Relaxed surfaces of BiTe15Zr8 (Cm)

Miller indices refer to the conventional cell with roughly a = 27.8 Å, b = 16.1 Å, c = 6.9 Å, beta = 90.0°. A slab's termination, or an adsorbate's site, needn't be the most stable one. Unless it was free, the lattice is the bulk crystal's, which may come from another functional.

A (001) slab with NH added as an adsorbate (4 Bi, 1 H, 1 N, 60 Te and 32 Zr atoms), relaxed in r2SCAN with the first 48 atoms held:
98
Lattice="15.9735 0 0 7.9867 13.9039 0 0 0 25.7194" pbc="T T F"
Te 7.987 12.734 6.233
Te 2.028 2.349 6.269
Te 13.946 2.349 6.269
Te 4.017 5.798 6.333
Te 11.956 5.798 6.333
Te 15.973 5.813 6.302
Te 5.999 9.252 6.302
Te 9.975 9.252 6.302
Te 13.97 9.279 6.313
Te 17.977 9.279 6.313
Te 11.991 12.761 6.298
Te 15.973 12.775 6.336
Te 19.956 12.761 6.298
Te 5.989 2.32 6.359
Te 9.984 2.32 6.359
Te 7.987 5.777 6.36
Zr 15.973 1.176 7.948
Zr 9.975 11.594 8.024
Zr 21.972 11.594 8.024
Zr 3.964 1.152 8.084
Zr 7.987 1.151 8.137
Zr 12.01 1.152 8.084
Zr 5.984 4.633 8.136
Zr 9.99 4.633 8.136
Zr 13.986 4.645 8.074
Zr 17.96 4.645 8.074
Zr 7.987 8.126 8.095
Zr 11.977 8.12 8.092
Zr 15.973 8.124 8.082
Zr 19.969 8.12 8.092
Zr 13.968 11.589 8.084
Zr 17.979 11.589 8.084
Te 15.973 3.461 9.828
Te 13.982 6.958 9.849
Te 17.965 6.958 9.849
Te 15.973 10.434 9.847
Te 7.987 10.465 9.846
Te 11.962 10.452 9.844
Te 19.985 10.452 9.844
Te 3.954 3.461 9.865
Te 7.987 3.469 9.896
Te 12.02 3.461 9.865
Te 5.985 6.97 9.872
Te 9.988 6.97 9.872
Te 13.929 13.89 9.877
Te 18.018 13.89 9.877
Bi 9.856 13.882 10.012
Bi 22.091 13.882 10.012
Te 2.031 2.417 13.12
Te 12.038 12.672 13.082
Te 5.963 2.41 13.199
Te 15.968 12.718 13.244
Te 9.946 2.347 13.323
Te 13.943 9.174 13.307
Te 7.861 12.682 13.341
Te 11.972 5.744 13.401
Te 15.917 5.737 13.373
Te 3.961 5.846 13.361
Te 7.985 5.879 13.389
Te 17.954 9.244 13.363
Te 9.942 9.324 13.377
Te 13.998 2.171 13.515
Te 5.963 9.412 13.524
Te 19.983 12.724 13.46
Zr 3.923 1.064 14.881
Zr 16.371 1.067 14.98
Zr 7.895 1.182 14.956
Zr 13.955 11.576 14.964
Zr 10.053 11.811 15.027
Zr 11.807 1.145 15.11
Zr 5.944 4.623 15.093
Zr 17.972 4.643 15.086
Zr 15.935 8.047 15.124
Zr 11.954 8.126 15.114
Zr 17.872 11.534 15.1
Zr 13.936 4.52 15.182
Zr 9.935 4.682 15.16
Zr 7.957 8.174 15.165
Zr 19.986 8.154 15.172
Zr 21.948 11.805 15.407
N 10.217 13.899 15.666
H 10.302 13.873 16.688
Te 13.848 13.884 16.728
Te 3.974 3.339 16.777
Te 7.912 3.435 16.839
Te 15.865 10.414 16.842
Te 11.952 10.501 16.811
Te 17.659 13.901 16.844
Te 16.003 3.253 16.883
Te 11.942 3.406 16.948
Te 5.98 6.949 16.914
Te 13.934 6.915 16.895
Te 17.913 6.872 16.903
Te 9.962 6.962 16.93
Te 19.803 10.4 16.997
Te 8.149 10.578 16.987
Bi 20.721 13.512 17.737
Bi 23.583 13.699 17.651

A (001) slab with NH added as an adsorbate (4 Bi, 1 H, 1 N, 60 Te and 32 Zr atoms), relaxed in r2SCAN with the first 48 atoms held:
98
Lattice="15.9735 0 0 7.9867 13.9039 0 0 0 25.7194" pbc="T T F"
Te 7.987 12.734 6.233
Te 2.028 2.349 6.269
Te 13.946 2.349 6.269
Te 4.017 5.798 6.333
Te 11.956 5.798 6.333
Te 15.973 5.813 6.302
Te 5.999 9.252 6.302
Te 9.975 9.252 6.302
Te 13.97 9.279 6.313
Te 17.977 9.279 6.313
Te 11.991 12.761 6.298
Te 15.973 12.775 6.336
Te 19.956 12.761 6.298
Te 5.989 2.32 6.359
Te 9.984 2.32 6.359
Te 7.987 5.777 6.36
Zr 15.973 1.176 7.948
Zr 9.975 11.594 8.024
Zr 21.972 11.594 8.024
Zr 3.964 1.152 8.084
Zr 7.987 1.151 8.137
Zr 12.01 1.152 8.084
Zr 5.984 4.633 8.136
Zr 9.99 4.633 8.136
Zr 13.986 4.645 8.074
Zr 17.96 4.645 8.074
Zr 7.987 8.126 8.095
Zr 11.977 8.12 8.092
Zr 15.973 8.124 8.082
Zr 19.969 8.12 8.092
Zr 13.968 11.589 8.084
Zr 17.979 11.589 8.084
Te 15.973 3.461 9.828
Te 13.982 6.958 9.849
Te 17.965 6.958 9.849
Te 15.973 10.434 9.847
Te 7.987 10.465 9.846
Te 11.962 10.452 9.844
Te 19.985 10.452 9.844
Te 3.954 3.461 9.865
Te 7.987 3.469 9.896
Te 12.02 3.461 9.865
Te 5.985 6.97 9.872
Te 9.988 6.97 9.872
Te 13.929 13.89 9.877
Te 18.018 13.89 9.877
Bi 9.856 13.882 10.012
Bi 22.091 13.882 10.012
Te 1.914 2.35 13.226
Te 9.993 2.331 13.194
Te 6.039 2.354 13.175
Te 8.001 5.774 13.215
Te 3.954 5.835 13.301
Te 12.016 5.827 13.33
Te 15.951 5.806 13.343
Te 13.972 9.257 13.349
Te 11.918 12.66 13.257
Te 15.961 12.71 13.29
Te 14.134 2.237 13.421
Te 17.964 9.267 13.364
Te 5.967 9.365 13.406
Te 7.916 12.716 13.45
Te 20.046 12.672 13.401
Te 9.984 9.457 13.452
Zr 3.862 1.1 14.896
Zr 11.904 1.204 14.905
Zr 7.958 8.037 14.937
Zr 7.936 1.155 14.976
Zr 5.99 4.576 14.989
Zr 17.99 4.61 15.05
Zr 10.007 4.652 15.015
Zr 14.022 4.596 15.103
Zr 15.936 8.117 15.147
Zr 19.961 8.098 15.133
Zr 11.931 8.152 15.11
Zr 13.952 11.624 15.057
Zr 17.984 11.581 15.111
Zr 16.166 1.003 15.303
Zr 22.031 11.644 15.342
Zr 9.924 11.891 15.381
N 2.247 0.195 15.848
Te 5.941 0.054 16.761
Te 9.962 0.054 16.781
Te 3.999 3.396 16.762
Te 11.954 3.43 16.813
Te 7.964 3.461 16.762
Te 6.02 6.886 16.794
Te 9.972 6.892 16.82
H 2.33 0.292 16.862
Te 16.003 3.424 16.915
Te 13.951 6.93 16.876
Te 17.976 6.905 16.872
Te 11.942 10.501 16.92
Te 15.926 10.456 16.866
Te 7.989 10.077 17.007
Te 19.915 10.443 16.951
Bi 13.583 0.25 17.322
Bi 8.104 12.85 17.848

A (001) slab with NH added as an adsorbate (4 Bi, 1 H, 1 N, 60 Te and 32 Zr atoms), relaxed in r2SCAN with the first 48 atoms held:
98
Lattice="15.9735 0 0 7.9867 13.9039 0 0 0 25.7194" pbc="T T F"
Te 7.987 12.734 6.233
Te 2.028 2.349 6.269
Te 13.946 2.349 6.269
Te 4.017 5.798 6.333
Te 11.956 5.798 6.333
Te 15.973 5.813 6.302
Te 5.999 9.252 6.302
Te 9.975 9.252 6.302
Te 13.97 9.279 6.313
Te 17.977 9.279 6.313
Te 11.991 12.761 6.298
Te 15.973 12.775 6.336
Te 19.956 12.761 6.298
Te 5.989 2.32 6.359
Te 9.984 2.32 6.359
Te 7.987 5.777 6.36
Zr 15.973 1.176 7.948
Zr 9.975 11.594 8.024
Zr 21.972 11.594 8.024
Zr 3.964 1.152 8.084
Zr 7.987 1.151 8.137
Zr 12.01 1.152 8.084
Zr 5.984 4.633 8.136
Zr 9.99 4.633 8.136
Zr 13.986 4.645 8.074
Zr 17.96 4.645 8.074
Zr 7.987 8.126 8.095
Zr 11.977 8.12 8.092
Zr 15.973 8.124 8.082
Zr 19.969 8.12 8.092
Zr 13.968 11.589 8.084
Zr 17.979 11.589 8.084
Te 15.973 3.461 9.828
Te 13.982 6.958 9.849
Te 17.965 6.958 9.849
Te 15.973 10.434 9.847
Te 7.987 10.465 9.846
Te 11.962 10.452 9.844
Te 19.985 10.452 9.844
Te 3.954 3.461 9.865
Te 7.987 3.469 9.896
Te 12.02 3.461 9.865
Te 5.985 6.97 9.872
Te 9.988 6.97 9.872
Te 13.929 13.89 9.877
Te 18.018 13.89 9.877
Bi 9.856 13.882 10.012
Bi 22.091 13.882 10.012
Te 2.024 2.368 13.235
Te 8.011 5.686 13.24
Te 9.953 9.126 13.213
Te 10.005 2.242 13.306
Te 14.054 2.301 13.34
Te 3.982 5.816 13.276
Te 11.972 5.775 13.277
Te 15.961 5.812 13.287
Te 5.978 9.283 13.294
Te 13.957 9.286 13.314
Te 17.957 9.31 13.307
Te 20.027 12.705 13.345
Te 7.987 12.768 13.339
Te 5.951 2.28 13.351
Te 15.922 12.747 13.355
Te 11.863 12.774 13.418
Zr 9.944 11.325 14.948
Zr 11.985 1.176 15.023
Zr 6.029 4.612 15.023
Zr 14.01 4.584 15.049
Zr 17.964 4.727 15.04
Zr 7.945 8.044 14.97
Zr 7.936 1.119 15.117
Zr 9.986 4.604 15.053
Zr 11.989 8.005 15.061
Zr 19.976 8.116 15.052
Zr 15.937 8.165 15.069
Zr 13.916 11.616 15.111
Zr 18.015 11.579 15.098
Zr 16.166 1.137 15.151
Zr 3.785 1.257 15.216
Zr 22.042 11.62 15.152
N 2.018 0.9 16.355
Te 12.008 3.42 16.833
Te 7.977 3.477 16.84
Te 5.968 6.92 16.797
Te 9.989 6.871 16.807
Te 13.961 6.964 16.842
Te 17.966 6.967 16.835
Te 11.882 10.412 16.846
Te 5.92 0.011 16.885
Te 10.049 0.017 16.852
Te 4.018 3.599 16.866
Te 15.943 3.556 16.865
Te 7.892 10.098 16.896
Te 15.945 10.428 16.855
Te 19.951 10.423 16.872
H 2.06 1.603 17.096
Bi 22.076 13.885 17.194
Bi 9.06 12.945 17.405

A (001) slab with NH added as an adsorbate (4 Bi, 1 H, 1 N, 60 Te and 32 Zr atoms), relaxed in r2SCAN with the first 48 atoms held:
98
Lattice="15.9735 0 0 7.9867 13.9039 0 0 0 25.7194" pbc="T T F"
Te 7.987 12.734 6.233
Te 2.028 2.349 6.269
Te 13.946 2.349 6.269
Te 4.017 5.798 6.333
Te 11.956 5.798 6.333
Te 15.973 5.813 6.302
Te 5.999 9.252 6.302
Te 9.975 9.252 6.302
Te 13.97 9.279 6.313
Te 17.977 9.279 6.313
Te 11.991 12.761 6.298
Te 15.973 12.775 6.336
Te 19.956 12.761 6.298
Te 5.989 2.32 6.359
Te 9.984 2.32 6.359
Te 7.987 5.777 6.36
Zr 15.973 1.176 7.948
Zr 9.975 11.594 8.024
Zr 21.972 11.594 8.024
Zr 3.964 1.152 8.084
Zr 7.987 1.151 8.137
Zr 12.01 1.152 8.084
Zr 5.984 4.633 8.136
Zr 9.99 4.633 8.136
Zr 13.986 4.645 8.074
Zr 17.96 4.645 8.074
Zr 7.987 8.126 8.095
Zr 11.977 8.12 8.092
Zr 15.973 8.124 8.082
Zr 19.969 8.12 8.092
Zr 13.968 11.589 8.084
Zr 17.979 11.589 8.084
Te 15.973 3.461 9.828
Te 13.982 6.958 9.849
Te 17.965 6.958 9.849
Te 15.973 10.434 9.847
Te 7.987 10.465 9.846
Te 11.962 10.452 9.844
Te 19.985 10.452 9.844
Te 3.954 3.461 9.865
Te 7.987 3.469 9.896
Te 12.02 3.461 9.865
Te 5.985 6.97 9.872
Te 9.988 6.97 9.872
Te 13.929 13.89 9.877
Te 18.018 13.89 9.877
Bi 9.856 13.882 10.012
Bi 22.091 13.882 10.012
Te 12.044 12.693 13.148
Te 1.941 2.32 13.301
Te 5.953 2.297 13.306
Te 9.971 2.343 13.315
Te 4.027 5.781 13.319
Te 11.943 5.802 13.304
Te 13.992 9.245 13.288
Te 6.025 9.271 13.333
Te 9.98 9.307 13.305
Te 17.992 9.256 13.321
Te 16.003 12.745 13.285
Te 7.952 12.772 13.311
Te 7.979 5.798 13.351
Te 15.98 5.751 13.355
Te 20.017 12.756 13.359
Te 14.121 2.232 13.468
Zr 3.857 1.005 15.012
Zr 11.963 1.216 15.045
Zr 13.883 4.641 15.034
Zr 13.993 11.57 15.014
Zr 10.036 11.775 15.032
Zr 7.957 1.138 15.051
Zr 5.984 4.587 15.105
Zr 9.944 4.646 15.107
Zr 18.04 4.595 15.055
Zr 8.02 8.148 15.106
Zr 11.964 8.148 15.057
Zr 15.985 8.095 15.082
Zr 19.99 8.097 15.1
Zr 17.993 11.589 15.082
Zr 22.03 11.559 15.091
Zr 16.229 0.978 15.342
N 10.128 13.809 15.8
Te 3.97 3.334 16.837
Te 17.99 6.937 16.845
Te 13.954 6.953 16.827
Te 15.961 10.428 16.828
Te 11.967 10.482 16.809
H 10.225 13.768 16.821
Te 13.911 13.884 16.802
Te 17.943 13.902 16.835
Te 7.983 3.438 16.868
Te 11.984 3.464 16.879
Te 15.966 3.629 16.901
Te 6.012 6.93 16.853
Te 10.006 6.968 16.872
Te 19.977 10.418 16.858
Te 8.094 10.498 16.867
Bi 21.73 13.784 17.136
Bi 15.995 1.176 18.421

A (001) slab with N2 added as an adsorbate (4 Bi, 2 N, 60 Te and 32 Zr atoms), relaxed in r2SCAN with the first 48 atoms held:
98
Lattice="15.9735 0 0 7.9867 13.9039 0 0 0 25.7194" pbc="T T F"
Bi 9.636 13.819 6.158
Bi 22.311 13.819 6.158
Te 3.941 3.428 6.397
Te 12.032 3.428 6.397
Te 15.973 3.442 6.435
Te 7.987 3.462 6.361
Te 5.983 6.966 6.382
Te 9.991 6.966 6.382
Te 13.983 6.95 6.405
Te 17.964 6.95 6.405
Te 15.973 10.43 6.415
Te 7.987 10.458 6.402
Te 11.948 10.461 6.418
Te 19.998 10.461 6.418
Te 13.893 13.893 6.385
Te 18.054 13.893 6.385
Zr 7.987 1.118 8.107
Zr 5.995 4.642 8.119
Zr 9.978 4.642 8.119
Zr 3.981 1.177 8.198
Zr 11.993 1.177 8.198
Zr 14 4.643 8.185
Zr 17.947 4.643 8.185
Zr 7.987 8.144 8.173
Zr 11.983 8.091 8.168
Zr 15.973 8.132 8.183
Zr 19.963 8.091 8.168
Zr 13.955 11.575 8.185
Zr 17.991 11.575 8.185
Zr 9.979 11.566 8.255
Zr 21.968 11.566 8.255
Zr 15.973 1.183 8.358
Te 5.988 2.31 9.904
Te 9.985 2.31 9.904
Te 4.014 5.788 9.93
Te 7.987 5.769 9.904
Te 11.959 5.788 9.93
Te 15.973 12.764 9.928
Te 2.021 2.328 9.985
Te 13.953 2.328 9.985
Te 15.973 5.802 9.96
Te 5.998 9.247 9.957
Te 9.975 9.247 9.957
Te 13.97 9.272 9.95
Te 17.977 9.272 9.95
Te 7.987 12.739 10.012
Te 11.979 12.755 9.961
Te 19.968 12.755 9.961
Te 7.989 3.477 13.335
Bi 9.738 13.9 13.304
Bi 22.212 13.901 13.304
Te 5.908 0.005 13.382
Te 10.071 0.005 13.383
Te 3.928 3.452 13.406
Te 12.05 3.452 13.407
Te 5.988 6.991 13.374
Te 9.99 6.99 13.374
Te 13.987 6.958 13.413
Te 17.964 6.959 13.412
Te 15.976 10.448 13.406
Te 11.933 10.484 13.434
Te 20.018 10.485 13.434
Te 15.975 3.421 13.502
Te 7.989 10.51 13.457
Zr 7.989 1.15 15.088
Zr 5.986 4.642 15.092
Zr 9.992 4.642 15.093
Zr 3.963 1.165 15.203
Zr 12.016 1.166 15.204
Zr 13.994 4.666 15.212
Zr 17.958 4.666 15.21
Zr 7.989 8.134 15.163
Zr 11.983 8.125 15.159
Zr 15.975 8.143 15.176
Zr 19.968 8.125 15.159
Zr 13.967 11.596 15.173
Zr 17.984 11.596 15.172
Zr 9.978 11.59 15.304
Zr 21.973 11.59 15.303
Zr 15.976 1.2 15.474
Te 6.004 2.339 16.885
Te 9.974 2.338 16.886
Te 4.039 5.813 16.921
Te 7.989 5.771 16.878
Te 11.939 5.813 16.922
Te 13.97 9.292 16.943
Te 17.982 9.292 16.943
Te 15.976 12.797 16.907
Te 15.976 5.841 16.976
Te 6.003 9.229 16.974
Te 9.975 9.23 16.975
Te 12.006 12.775 16.983
Te 19.945 12.774 16.983
Te 2.072 2.386 17.053
Te 13.908 2.385 17.055
Te 7.989 12.716 17.113
N 0.7 0.918 20.62
N 15.712 1.416 20.769

A (001) slab (4 Bi, 60 Te and 32 Zr atoms), relaxed in r2SCAN with the first 48 atoms held:
96
Lattice="15.9735 0 0 7.9867 13.9039 0 0 0 25.7194" pbc="T T F"
Bi 9.636 13.819 6.158
Bi 22.311 13.819 6.158
Te 3.941 3.428 6.397
Te 12.032 3.428 6.397
Te 15.973 3.442 6.435
Te 7.987 3.462 6.361
Te 5.983 6.966 6.382
Te 9.991 6.966 6.382
Te 13.983 6.95 6.405
Te 17.964 6.95 6.405
Te 15.973 10.43 6.415
Te 7.987 10.458 6.402
Te 11.948 10.461 6.418
Te 19.998 10.461 6.418
Te 13.893 13.893 6.385
Te 18.054 13.893 6.385
Zr 7.987 1.118 8.107
Zr 5.995 4.642 8.119
Zr 9.978 4.642 8.119
Zr 3.981 1.177 8.198
Zr 11.993 1.177 8.198
Zr 14 4.643 8.185
Zr 17.947 4.643 8.185
Zr 7.987 8.144 8.173
Zr 11.983 8.091 8.168
Zr 15.973 8.132 8.183
Zr 19.963 8.091 8.168
Zr 13.955 11.575 8.185
Zr 17.991 11.575 8.185
Zr 9.979 11.566 8.255
Zr 21.968 11.566 8.255
Zr 15.973 1.183 8.358
Te 5.988 2.31 9.904
Te 9.985 2.31 9.904
Te 4.014 5.788 9.93
Te 7.987 5.769 9.904
Te 11.959 5.788 9.93
Te 15.973 12.764 9.928
Te 2.021 2.328 9.985
Te 13.953 2.328 9.985
Te 15.973 5.802 9.96
Te 5.998 9.247 9.957
Te 9.975 9.247 9.957
Te 13.97 9.272 9.95
Te 17.977 9.272 9.95
Te 7.987 12.739 10.012
Te 11.979 12.755 9.961
Te 19.968 12.755 9.961
Bi 1.761 0 13.301
Bi 14.223 0.001 13.301
Te 7.989 3.481 13.334
Te 5.907 0.008 13.382
Te 10.068 0.006 13.379
Te 3.93 3.456 13.407
Te 12.05 3.457 13.403
Te 5.988 6.992 13.374
Te 9.99 6.993 13.373
Te 13.988 6.961 13.411
Te 17.965 6.96 13.412
Te 15.976 10.45 13.405
Te 11.934 10.487 13.433
Te 20.018 10.485 13.432
Te 15.978 3.424 13.499
Te 7.991 10.512 13.454
Zr 7.99 1.154 15.087
Zr 5.986 4.646 15.094
Zr 9.993 4.644 15.091
Zr 3.965 1.168 15.204
Zr 12.017 1.166 15.197
Zr 13.994 4.667 15.208
Zr 17.958 4.666 15.211
Zr 7.99 8.137 15.162
Zr 11.984 8.129 15.158
Zr 15.977 8.144 15.174
Zr 19.968 8.129 15.159
Zr 13.968 11.599 15.172
Zr 17.984 11.599 15.17
Zr 9.978 11.596 15.301
Zr 21.974 11.595 15.298
Zr 15.976 1.202 15.467
Te 6.006 2.342 16.886
Te 9.976 2.341 16.882
Te 4.039 5.816 16.922
Te 7.991 5.775 16.879
Te 11.941 5.815 16.919
Te 13.97 9.294 16.941
Te 17.981 9.295 16.942
Te 15.977 12.798 16.906
Te 13.908 2.386 17.049
Te 15.975 5.843 16.974
Te 6.004 9.235 16.972
Te 9.976 9.234 16.973
Te 12.007 12.776 16.983
Te 19.946 12.778 16.979
Te 2.069 2.387 17.053
Te 7.989 12.719 17.109
